Relaxed structures from a DFT study of these cases:
- an O vacancy with added S near the interface of amorphous Al2O3 on amorphous InGa3Zn2O8
- an O vacancy near the interface of amorphous Al2O3 on amorphous InGa3Zn2O8

They can include metastable forms and reference structures, such as a clean host or a free molecule. Learned potentials proposed many of the starting structures, and made any amorphous part.

A periodic cell (Al52Ga30In10O157SZn20), relaxed in r2SCAN:
270
Lattice="11 0 0 0 11 0 0 0 25.3497" pbc="T T T"
O 7.862 9.382 0.242
Ga 8.362 3.909 0.252
O 0.288 9.92 0.294
In 2.517 3.906 0.433
Zn 7.558 0.338 0.71
Zn 3.618 0.678 0.681
O 5.616 7.197 0.764
Ga 9.588 9.104 0.935
Ga 5.54 5.236 0.972
Ga 3.424 7.341 1.017
O 5.79 3.201 1.214
O 3.682 5.471 1.171
O 8.949 5.466 1.182
O 1.51 7.737 1.217
In 10.982 6.197 1.262
O 8.979 2.825 1.631
O 3 2.293 1.665
Zn 10.921 2.87 1.711
O 3.302 10.091 1.706
O 0.37 0.993 1.782
Zn 1.446 9.733 1.905
O 8.98 10.573 2.12
O 6.257 0.36 2.171
O 0.786 4.464 2.325
O 9.855 7.805 2.33
Ga 6.031 2.103 2.623
O 6.005 5.499 2.81
Zn 8.307 6.409 2.788
O 3.92 7.815 2.786
O 7.256 7.993 3.119
Ga 10.274 0.381 3.165
Zn 8.685 3.693 3.287
Ga 5.616 7.28 3.317
Ga 2.817 2.016 3.441
Ga 3.853 9.849 3.429
In 7.272 10.013 3.438
O 0.373 9.838 3.59
O 4.636 2.546 3.862
O 7.271 2.469 3.937
Zn 4.759 4.578 3.906
O 0.942 6.712 3.866
Ga 10.719 8.079 3.944
O 2.881 0.344 4.098
Ga 1.258 4.806 4.075
O 9.998 1.867 4.275
O 8.71 5.247 4.332
Zn 2.784 7.133 4.325
O 5.413 9.759 4.38
O 1.748 2.942 4.568
O 3.094 5.208 4.69
O 8.653 10.691 4.872
O 2.938 8.914 5.022
O 5.141 7.21 5.148
Zn 1.617 10.375 5.096
Ga 8.296 1.527 5.196
Ga 5.46 2.45 5.565
O 5.872 4.258 5.628
O 10.021 7.986 5.608
Zn 10.692 2.894 5.846
O 0.5 4.686 5.812
Ga 4.611 8.844 5.953
O 6.63 1.138 6.079
In 7.776 4.98 6.228
Zn 4.764 5.86 6.402
O 8.739 2.869 6.489
In 2.424 3.854 6.524
Zn 10.708 6.307 6.553
In 9.066 9.545 6.616
O 0.54 10.305 6.623
O 4.021 2.427 6.736
O 4.497 10.435 6.966
O 7.025 9.148 7.128
Ga 6.275 10.806 7.345
O 0.945 2.45 7.402
O 1.313 7.033 7.407
O 9.157 5.769 7.497
O 6.28 6.01 7.64
Zn 1.489 0.57 7.72
Ga 0.848 8.739 7.655
O 3.62 5.082 7.755
O 4.171 8.023 7.765
O 8.835 0.221 7.944
In 8.015 2.169 8.441
O 10.111 8.856 8.381
Ga 4.409 1.905 8.453
Ga 3.825 9.775 8.647
O 6.087 1.149 8.661
Zn 2.82 6.692 8.683
In 6.136 7.831 8.721
O 1.993 9.509 8.824
O 3.111 0.72 8.877
Ga 5.406 4.811 8.916
O 7.088 3.962 8.986
Ga 0.357 2.701 9.171
Zn 8.761 5.04 9.218
O 9.644 3.205 9.514
O 0.231 0.833 9.587
O 5.45 9.692 9.598
O 4.466 3.278 9.671
Ga 9.589 10.874 9.652
O 1.588 3.921 9.795
Ga 9.524 7.886 9.8
O 7.756 7.482 9.925
O 4.873 6.278 9.976
Zn 1.847 10.993 10.315
O 8.215 0.969 10.368
O 9.97 6.206 10.37
Zn 6.299 0.228 10.53
O 2.006 6.859 10.569
Ga 3.03 3.281 10.82
O 9.864 9.435 10.884
In 0.663 5.329 11.165
O 2.912 9.727 11.251
O 2.366 1.684 11.484
In 9.128 2.542 11.618
Zn 7.9 6.408 11.551
Ga 4.476 6.274 11.765
Ga 2.158 8.205 11.839
O 5.14 0.991 11.914
O 8.118 4.484 11.922
O 3.48 4.625 12.042
O 0.021 3.462 12.057
Zn 3.598 0.059 12.467
O 6.135 6.665 12.508
O 10.277 0.898 12.607
Ga 9.879 9.067 12.721
Ga 1.025 1.417 12.778
O 3.535 7.453 12.897
O 8.491 7.839 12.87
O 7.775 1.415 12.983
O 0.612 8.259 12.965
Ga 6.041 1.805 13.254
O 0.56 5.602 13.28
O 5.906 3.638 13.522
Al 7.461 4.466 13.524
Ga 6.755 8.156 13.538
O 1.95 10.947 13.503
Zn 4.013 4.107 13.779
O 6.477 9.939 13.751
Al 0.289 3.97 13.853
O 1.327 2.582 14.114
Ga 9.09 0.776 14.162
Al 0.668 7.014 14.275
O 9.672 9.974 14.321
S 9.209 3.262 14.496
O 7.508 5.737 14.748
Al 3.753 7.506 14.727
O 5.487 1.38 15.024
O 4.226 5.714 15
O 5.761 7.629 15.108
O 3.387 9.265 15.113
O 2.115 6.828 15.212
Al 2.047 10.482 15.176
Al 6.414 10.838 15.241
O 10.305 7.269 15.341
O 3.344 3.445 15.515
O 0.901 4.339 15.713
Al 5.878 5.842 15.673
O 8.024 0.417 15.804
Al 9.978 9.02 15.845
Al 1.529 2.509 15.929
Al 2.554 5.165 15.867
Al 8.725 6.541 15.865
O 0.675 9.685 16.042
O 2.404 0.956 16.078
Al 4.849 2.697 16.148
O 8.295 8.306 16.11
O 5.919 4.139 16.431
O 10.823 1.945 16.487
O 5.755 9.837 16.506
Al 9.834 3.435 16.687
Al 4.109 9.324 16.749
Al 6.614 8.272 16.761
O 9.049 5.107 16.897
O 6.856 6.406 17.141
O 4.209 7.629 17.111
O 8.156 2.806 17.243
Al 7.389 4.378 17.423
Al 8.069 1.096 17.48
O 2.665 5.333 17.614
O 4.493 1.942 17.653
O 2.978 10.183 17.658
O 1.813 2.673 17.843
Al 1.206 9.636 17.79
Al 2.835 1.037 17.94
Al 2.99 6.984 18.203
O 1.541 7.971 18.236
O 10.351 9.12 18.215
O 6.645 0.541 18.344
Al 0.062 1.785 18.394
O 10.472 3.541 18.387
O 9.462 0.744 18.499
Al 1.348 4.357 18.467
O 6.937 8.549 18.483
O 1.057 0.24 18.584
O 0.259 5.768 18.627
Al 9.607 5.099 19.04
Al 7.368 6.855 18.956
Al 10.897 7.471 18.984
O 7.615 4.847 19.115
O 9.12 6.89 19.059
Al 5.294 1.551 19.218
Al 6.493 10.06 19.438
Al 9.563 10.229 19.405
O 3.571 0.942 19.668
O 4.842 9.365 19.713
O 3.557 6.809 19.843
O 6.085 2.945 20.132
O 6.062 6.473 20.105
O 0.599 1.924 20.205
O 1.998 4.295 20.167
O 8.072 10.022 20.279
Al 1.073 0.196 20.482
Al 6.247 4.733 20.555
O 2.195 9.78 20.62
O 5.883 0.493 20.655
O 0.307 7.512 20.716
Al 5.012 7.848 20.691
Al 3.871 10.484 20.699
O 9.879 4.773 20.753
O 10.544 10.357 20.823
Al 3.048 5.532 20.921
Al 1.39 3.022 21.273
O 4.491 4.629 21.432
Al 6.689 1.865 21.492
Al 0.16 5.857 21.61
Al 1.829 8.19 21.577
O 6.351 8.576 21.691
O 3.686 8.234 21.922
O 8.36 2.369 22.003
O 1.906 6.288 22.022
Al 7.713 9.567 21.952
O 7.287 4.909 22.061
Al 8.969 4.233 22.196
O 1.106 0.462 22.288
O 2.795 2.463 22.266
O 0.507 3.98 22.43
O 4.025 10.953 22.496
Al 10.734 10.215 22.627
Al 4.233 3.401 22.682
O 9.9 6.053 22.848
O 9.212 9.071 22.766
O 7.223 0.097 22.907
O 5.732 2.481 22.859
Al 2.587 0.843 23.061
O 0.927 8.876 23.072
Al 8.538 1.372 23.489
Al 6.656 5.791 23.473
O 5.082 6.414 23.468
Al 4.294 7.936 23.521
Al 5.483 10.818 23.543
Al 9.331 7.493 23.597
O 10.045 0.503 23.907
O 9.329 3.782 23.979
Al 0.093 3.99 24.104
O 7.66 7.128 24.08
O 5.452 9.167 24.194
O 4.116 3.507 24.439
O 2.167 0.57 24.713
O 2.959 8.029 24.664
Al 5.771 2.619 24.782
O 6.698 4.595 24.845
Al 1.138 8.412 24.81
O 5.186 0.889 24.909
O 7.593 1.942 24.888
O 0.98 5.191 25.018
O 10.352 7.726 25.024
O 0.573 2.618 25.113
Al 6.648 8.208 25.101
Al 0.46 0.774 25.254

A periodic cell (Al52Ga30In10O157SZn20, charge +1, net moment 1 μB), relaxed in r2SCAN:
270
Lattice="11 0 0 0 11 0 0 0 25.3497" pbc="T T T"
Ga 8.349 3.903 0.247
O 7.855 9.374 0.219
O 0.265 9.896 0.273
In 2.497 3.907 0.441
Zn 7.548 0.323 0.72
Zn 3.587 0.686 0.692
O 5.591 7.19 0.72
Ga 9.572 9.085 0.926
Ga 5.529 5.232 0.967
Ga 3.417 7.34 1.01
O 5.781 3.196 1.215
O 3.672 5.468 1.168
O 8.93 5.463 1.175
O 1.498 7.722 1.198
In 10.967 6.184 1.261
O 8.966 2.826 1.63
O 2.983 2.299 1.677
Zn 10.913 2.86 1.711
O 3.29 10.086 1.701
O 0.349 0.978 1.757
Zn 1.435 9.716 1.883
O 8.968 10.552 2.127
O 6.263 0.365 2.192
O 0.779 4.457 2.332
O 9.851 7.795 2.326
Ga 6.036 2.108 2.631
O 6.005 5.517 2.799
Zn 8.293 6.412 2.793
O 3.916 7.821 2.78
O 7.244 8.009 3.095
Ga 10.271 0.376 3.15
Zn 8.683 3.715 3.28
Ga 5.61 7.294 3.32
Ga 3.851 9.862 3.422
Ga 2.828 2.037 3.459
In 7.278 10.02 3.471
O 0.373 9.837 3.576
O 4.646 2.569 3.874
Zn 4.767 4.599 3.907
O 0.946 6.719 3.864
Ga 10.715 8.081 3.942
O 7.269 2.489 3.953
O 2.885 0.359 4.093
Ga 1.262 4.819 4.081
O 10.018 1.872 4.252
O 8.718 5.259 4.34
Zn 2.785 7.147 4.335
O 5.407 9.784 4.389
O 1.752 2.952 4.591
O 3.103 5.218 4.696
O 8.662 10.712 4.907
O 2.931 8.934 5.026
O 5.131 7.244 5.147
Zn 1.603 10.394 5.074
Ga 8.327 1.557 5.192
Ga 5.502 2.493 5.566
O 5.906 4.303 5.628
O 10.045 8.026 5.618
Zn 10.746 2.895 5.828
O 0.525 4.71 5.831
Ga 4.599 8.876 5.953
O 6.673 1.194 6.125
In 7.816 4.992 6.261
Zn 4.809 5.886 6.399
O 8.804 2.874 6.49
In 2.453 3.89 6.538
Zn 10.742 6.349 6.555
O 0.57 10.353 6.634
O 4.065 2.471 6.748
In 9.126 9.604 6.663
O 4.52 10.469 6.972
O 7.083 9.206 7.154
Ga 6.293 10.839 7.349
O 0.974 2.467 7.425
O 1.374 7.069 7.381
O 9.199 5.809 7.518
O 6.316 6.087 7.64
Ga 0.91 8.774 7.641
Zn 1.558 0.606 7.714
O 3.67 5.118 7.77
O 4.202 8.068 7.78
O 8.89 0.245 8.088
In 8.05 2.182 8.444
O 10.187 8.849 8.362
Ga 4.468 1.948 8.459
O 6.131 1.159 8.7
Zn 2.867 6.744 8.663
In 6.183 7.888 8.72
Ga 3.862 9.815 8.663
O 7.117 3.991 8.834
O 2.027 9.565 8.829
O 3.16 0.769 8.885
Ga 5.443 4.86 8.895
Ga 0.371 2.731 9.186
Zn 8.813 5.026 9.206
O 9.653 3.22 9.533
O 5.47 9.723 9.627
O 0.267 0.898 9.709
O 4.53 3.319 9.683
O 1.613 3.96 9.783
Ga 9.57 7.97 9.79
Ga 9.612 10.985 9.806
O 4.953 6.312 10.004
O 7.79 7.658 9.972
Zn 1.907 0.028 10.32
O 9.98 6.275 10.394
Zn 6.325 0.238 10.558
O 8.226 1.041 10.552
O 2.062 6.929 10.561
Ga 3.064 3.321 10.786
O 9.909 9.49 10.938
In 0.722 5.402 11.133
O 2.986 9.78 11.269
O 2.484 1.71 11.481
Zn 8.095 6.476 11.467
In 9.142 2.63 11.718
O 7.978 4.532 11.78
Ga 4.473 6.253 11.76
Ga 2.212 8.262 11.852
O 0.014 3.558 12.015
O 3.444 4.657 12.033
O 5.35 0.994 12.066
Zn 3.729 0.101 12.479
O 6.186 6.447 12.597
O 10.37 1.01 12.791
Ga 1.138 1.432 12.76
Ga 9.897 9.11 12.777
O 3.605 7.479 12.886
O 8.527 7.82 12.899
O 0.654 8.319 12.986
Al 7.045 4.906 13.226
O 0.66 5.671 13.249
O 8.049 1.698 13.441
Ga 6.222 1.884 13.389
O 5.811 3.68 13.498
O 2.045 10.98 13.498
Ga 6.83 8.108 13.648
Al 0.33 4.041 13.784
Zn 3.889 4.016 13.766
O 6.566 9.901 13.786
O 1.496 2.725 13.971
S 9.104 3.817 14.346
Al 0.675 7.061 14.283
O 9.713 9.951 14.404
Ga 9.452 0.831 14.529
Al 3.756 7.5 14.721
O 7.405 5.805 14.765
O 4.182 5.685 14.984
O 5.573 1.378 15.101
O 5.701 7.623 15.12
O 3.399 9.256 15.11
O 2.11 6.846 15.232
Al 2.051 10.443 15.153
Al 6.495 10.805 15.275
O 10.3 7.242 15.359
O 3.321 3.412 15.558
O 0.881 4.31 15.68
Al 5.795 5.837 15.741
Al 1.527 2.511 15.792
Al 2.539 5.165 15.843
Al 8.708 6.512 15.831
O 8.088 0.309 15.925
O 10.562 1.882 15.856
Al 9.966 8.983 15.946
O 2.321 0.942 16.044
O 0.692 9.644 16.032
O 8.254 8.252 16.101
Al 4.833 2.672 16.181
Al 9.709 3.378 16.529
O 5.842 4.138 16.473
O 5.758 9.816 16.522
Al 6.598 8.249 16.805
Al 4.109 9.311 16.753
O 8.98 5.082 16.887
O 8.063 2.765 17.119
O 4.181 7.61 17.115
O 6.773 6.389 17.194
Al 7.331 4.352 17.416
Al 8.001 1.079 17.529
O 2.634 5.297 17.593
O 2.94 10.171 17.624
O 4.399 1.921 17.673
O 1.61 2.589 17.75
Al 1.195 9.601 17.771
Al 2.762 1.002 17.912
O 10.28 9.088 18.116
O 10.362 3.417 18.23
Al 2.953 6.957 18.183
O 1.485 7.926 18.217
O 6.585 0.529 18.391
Al 1.316 4.322 18.399
O 9.461 0.761 18.479
O 6.941 8.528 18.522
O 0.999 0.208 18.578
Al 0.012 1.768 18.562
O 0.192 5.68 18.56
Al 10.852 7.399 18.946
Al 9.543 5.026 18.992
Al 7.333 6.819 18.974
O 9.087 6.833 19.045
O 7.587 4.776 19.111
Al 5.213 1.512 19.237
Al 9.553 10.21 19.368
Al 6.448 10.008 19.5
O 4.767 9.33 19.645
O 3.465 0.913 19.673
O 3.523 6.767 19.814
O 6.045 2.881 20.142
O 1.972 4.235 20.106
O 6.025 6.417 20.106
O 0.572 1.889 20.257
O 8.071 10.109 20.267
Al 1.092 0.137 20.486
Al 6.206 4.674 20.56
Al 4.97 7.816 20.642
O 2.183 9.717 20.594
O 5.767 0.435 20.673
O 9.871 4.687 20.701
O 0.283 7.451 20.667
Al 3.858 10.45 20.7
O 10.552 10.3 20.78
Al 3.022 5.482 20.882
Al 1.387 3.01 21.283
O 4.45 4.575 21.411
Al 6.651 1.791 21.51
Al 1.808 8.138 21.55
O 6.352 8.629 21.521
Al 0.13 5.809 21.578
O 3.676 8.198 21.896
Al 7.708 9.584 21.924
O 8.33 2.342 21.982
O 7.261 4.871 22.045
O 1.882 6.242 21.979
Al 8.939 4.197 22.166
O 1.099 0.402 22.28
O 2.769 2.435 22.276
O 0.497 3.976 22.419
O 3.985 10.913 22.507
Al 10.716 10.178 22.607
Al 4.209 3.376 22.693
O 9.189 9.054 22.738
O 9.85 6.025 22.786
O 7.188 0.109 22.868
O 5.702 2.447 22.865
O 0.897 8.82 23.041
Al 2.563 0.812 23.07
O 5.072 6.389 23.405
Al 8.53 1.376 23.485
Al 6.643 5.763 23.457
Al 4.275 7.904 23.501
Al 5.452 10.809 23.542
Al 9.316 7.468 23.567
O 10.028 0.485 23.88
O 9.309 3.752 23.956
O 7.64 7.117 24.04
Al 0.073 3.97 24.096
O 5.467 9.134 24.122
O 4.097 3.49 24.447
O 2.948 8.015 24.646
O 2.142 0.554 24.719
Al 5.753 2.597 24.791
O 6.685 4.584 24.837
Al 1.118 8.383 24.791
O 5.166 0.864 24.92
O 7.576 1.921 24.886
O 0.954 5.177 25.009
O 10.332 7.696 25.001
O 0.551 2.602 25.101
Al 6.644 8.198 25.077
Al 0.434 0.757 25.243

A periodic cell (Al52Ga30In10O157SZn20, charge +1, net moment 1 μB), relaxed in r2SCAN:
270
Lattice="11 0 0 0 11 0 0 0 25.3497" pbc="T T T"
Ga 8.343 3.895 0.236
O 7.851 9.379 0.22
O 0.259 9.905 0.277
In 2.497 3.913 0.44
Zn 7.542 0.326 0.714
Zn 3.578 0.686 0.687
O 5.593 7.201 0.728
Ga 9.569 9.091 0.923
Ga 5.529 5.242 0.963
Ga 3.412 7.348 1.014
O 5.781 3.202 1.214
O 3.67 5.476 1.167
O 8.93 5.458 1.155
In 10.963 6.189 1.247
O 1.493 7.729 1.2
O 8.967 2.819 1.62
O 2.974 2.299 1.675
Zn 10.916 2.867 1.705
O 3.282 10.091 1.707
O 0.343 0.983 1.767
Zn 1.426 9.724 1.888
O 8.967 10.556 2.131
O 6.264 0.365 2.192
O 0.773 4.467 2.328
O 9.849 7.795 2.319
Ga 6.037 2.109 2.625
O 6.003 5.52 2.799
Zn 8.284 6.411 2.759
O 3.913 7.823 2.788
O 7.248 8.007 3.103
Ga 10.261 0.384 3.162
Zn 8.693 3.694 3.274
Ga 5.61 7.298 3.326
Ga 3.847 9.861 3.426
Ga 2.823 2.03 3.456
In 7.282 10.021 3.471
O 0.366 9.84 3.584
O 4.643 2.564 3.862
Zn 4.761 4.593 3.898
O 0.943 6.723 3.883
Ga 10.706 8.081 3.938
O 7.267 2.484 3.957
O 2.878 0.354 4.104
Ga 1.262 4.819 4.076
O 10.001 1.888 4.27
O 8.736 5.259 4.305
Zn 2.784 7.148 4.347
O 5.41 9.775 4.381
O 1.75 2.954 4.583
O 3.102 5.22 4.689
O 8.672 10.716 4.907
O 2.941 8.932 5.043
Zn 1.599 10.378 5.084
Ga 8.313 1.557 5.216
O 5.152 7.238 5.16
Ga 5.507 2.476 5.549
O 5.917 4.288 5.619
O 10.033 8.024 5.615
Zn 10.728 2.901 5.841
O 0.52 4.705 5.827
Ga 4.62 8.879 5.955
O 6.663 1.165 6.114
In 7.831 5.01 6.201
Zn 4.825 5.863 6.398
O 8.765 2.892 6.522
In 2.447 3.883 6.534
Zn 10.752 6.354 6.532
O 0.545 10.335 6.639
O 4.061 2.465 6.721
In 9.144 9.614 6.666
O 4.558 10.467 6.981
O 7.111 9.185 7.174
O 0.955 2.454 7.418
O 1.367 7.066 7.391
Ga 6.334 10.831 7.388
O 9.2 5.808 7.486
Zn 1.542 0.595 7.713
O 6.337 6.025 7.651
Ga 0.899 8.765 7.665
O 3.669 5.111 7.752
O 4.228 8.066 7.778
O 8.85 0.26 8.096
Ga 4.468 1.941 8.426
O 10.176 8.851 8.394
In 8.049 2.234 8.512
Zn 2.897 6.742 8.633
O 6.144 1.19 8.7
In 6.195 7.86 8.722
Ga 3.88 9.815 8.659
O 2.039 9.571 8.816
O 3.163 0.768 8.863
Ga 5.462 4.854 8.937
O 7.144 4.024 9.121
Ga 0.367 2.724 9.188
Zn 8.834 5.072 9.185
O 9.67 3.251 9.571
O 5.512 9.736 9.6
O 0.259 0.883 9.697
O 4.528 3.307 9.653
O 1.636 3.95 9.731
Ga 9.537 7.965 9.813
Ga 9.593 10.992 9.807
O 4.929 6.323 9.989
O 7.78 7.529 9.991
Zn 1.924 0.046 10.31
O 9.992 6.275 10.431
O 2.118 6.95 10.525
Zn 6.33 0.26 10.563
O 8.236 1.072 10.57
Ga 3.069 3.303 10.76
O 9.819 9.491 10.956
In 0.782 5.413 11.063
O 3.011 9.791 11.243
O 2.483 1.698 11.458
Zn 8.14 6.43 11.556
Ga 4.4 6.271 11.736
In 9.186 2.609 11.804
Ga 2.208 8.287 11.822
O 0.074 3.584 11.984
O 3.442 4.642 11.996
O 5.356 0.973 12.076
O 8.093 4.531 12.138
Zn 3.75 0.069 12.499
O 6.132 6.454 12.565
O 10.39 1.046 12.809
Ga 1.166 1.42 12.768
Ga 9.866 9.106 12.794
O 3.584 7.513 12.881
O 0.636 8.332 12.925
O 8.499 7.793 12.958
O 0.986 5.707 13.157
Al 6.821 4.937 13.292
Ga 6.234 1.862 13.404
O 8.05 1.795 13.492
O 5.692 3.627 13.462
O 2.055 10.963 13.498
Al 0.522 4.106 13.694
Ga 6.793 8.127 13.676
Zn 3.773 3.948 13.754
O 6.548 9.918 13.795
O 1.618 2.739 13.929
Al 0.75 7.072 14.217
S 9.426 4.365 14.327
O 9.682 9.979 14.394
Ga 9.402 0.881 14.527
Al 3.752 7.533 14.72
O 7.22 5.7 14.836
O 4.146 5.691 14.955
O 5.559 1.373 15.12
O 5.669 7.634 15.127
O 3.425 9.296 15.109
Al 2.05 10.45 15.17
O 2.116 6.919 15.268
O 10.358 7.267 15.255
Al 6.476 10.804 15.3
O 3.311 3.423 15.601
O 0.948 4.36 15.607
Al 8.8 6.376 15.568
O 10.505 1.987 15.769
Al 1.54 2.562 15.782
Al 2.557 5.22 15.847
Al 5.69 5.857 15.836
O 8.072 0.304 15.937
Al 9.956 8.947 15.898
O 2.265 0.964 16.045
O 8.267 8.117 16.017
O 0.672 9.651 16.02
Al 4.814 2.67 16.202
Al 9.636 3.414 16.513
O 5.755 4.149 16.549
O 5.782 9.787 16.545
Al 6.657 8.219 16.802
Al 4.119 9.308 16.767
O 8.932 5.131 16.905
O 7.999 2.802 17.033
O 4.137 7.601 17.099
O 6.648 6.389 17.285
Al 7.282 4.416 17.413
Al 7.974 1.119 17.515
O 2.623 5.32 17.601
O 2.917 10.174 17.599
O 4.358 1.897 17.678
O 1.568 2.623 17.742
Al 1.161 9.606 17.759
Al 2.725 1 17.908
O 10.253 9.094 18.113
O 10.294 3.423 18.209
Al 2.925 6.979 18.195
O 1.456 7.94 18.234
O 6.568 0.561 18.389
Al 1.321 4.349 18.41
O 9.44 0.791 18.459
O 6.992 8.556 18.515
O 0.98 0.226 18.56
Al 10.985 1.799 18.561
O 0.171 5.682 18.557
Al 9.518 5.029 18.995
Al 7.322 6.835 18.991
Al 10.822 7.404 18.958
O 7.572 4.762 19.125
O 9.072 6.831 19.104
Al 5.181 1.52 19.241
Al 9.536 10.234 19.352
Al 6.446 10.024 19.485
O 4.764 9.332 19.622
O 3.424 0.912 19.682
O 3.515 6.781 19.819
O 1.973 4.249 20.11
O 6.025 6.432 20.134
O 0.562 1.906 20.248
O 6.016 2.882 20.15
O 8.06 10.156 20.269
Al 1.094 0.149 20.47
Al 6.202 4.678 20.557
Al 4.966 7.827 20.641
O 2.175 9.719 20.589
O 5.735 0.435 20.667
O 9.873 4.677 20.703
O 0.278 7.45 20.675
Al 3.853 10.449 20.697
O 10.547 10.315 20.761
Al 3.022 5.496 20.892
Al 1.387 3.016 21.28
O 4.446 4.587 21.42
Al 6.635 1.786 21.507
Al 1.801 8.145 21.547
O 6.343 8.655 21.514
Al 0.127 5.809 21.582
O 3.674 8.214 21.895
Al 7.703 9.603 21.916
O 8.317 2.345 21.97
O 7.254 4.872 22.047
O 1.881 6.254 21.988
Al 8.928 4.194 22.156
O 1.091 0.415 22.266
O 2.767 2.439 22.273
O 0.508 3.985 22.421
O 3.976 10.915 22.509
Al 10.711 10.19 22.589
Al 4.205 3.38 22.692
O 9.184 9.064 22.726
O 9.846 6.024 22.792
O 7.177 0.124 22.863
O 5.693 2.446 22.867
O 0.893 8.836 23.039
Al 2.554 0.816 23.063
O 5.069 6.403 23.416
Al 8.528 1.393 23.48
Al 6.639 5.772 23.454
Al 4.269 7.917 23.501
Al 5.444 10.817 23.54
Al 9.313 7.476 23.557
O 10.023 0.492 23.875
O 9.306 3.735 23.944
O 7.637 7.127 24.034
Al 0.07 3.97 24.091
O 5.462 9.144 24.123
O 4.093 3.495 24.447
O 2.944 8.028 24.65
O 2.132 0.555 24.714
Al 5.745 2.6 24.789
O 6.681 4.592 24.835
Al 1.114 8.396 24.788
O 5.161 0.867 24.924
O 7.569 1.929 24.884
O 0.951 5.177 25.006
O 10.328 7.706 24.994
O 0.546 2.604 25.102
Al 6.64 8.204 25.072
Al 0.425 0.761 25.243
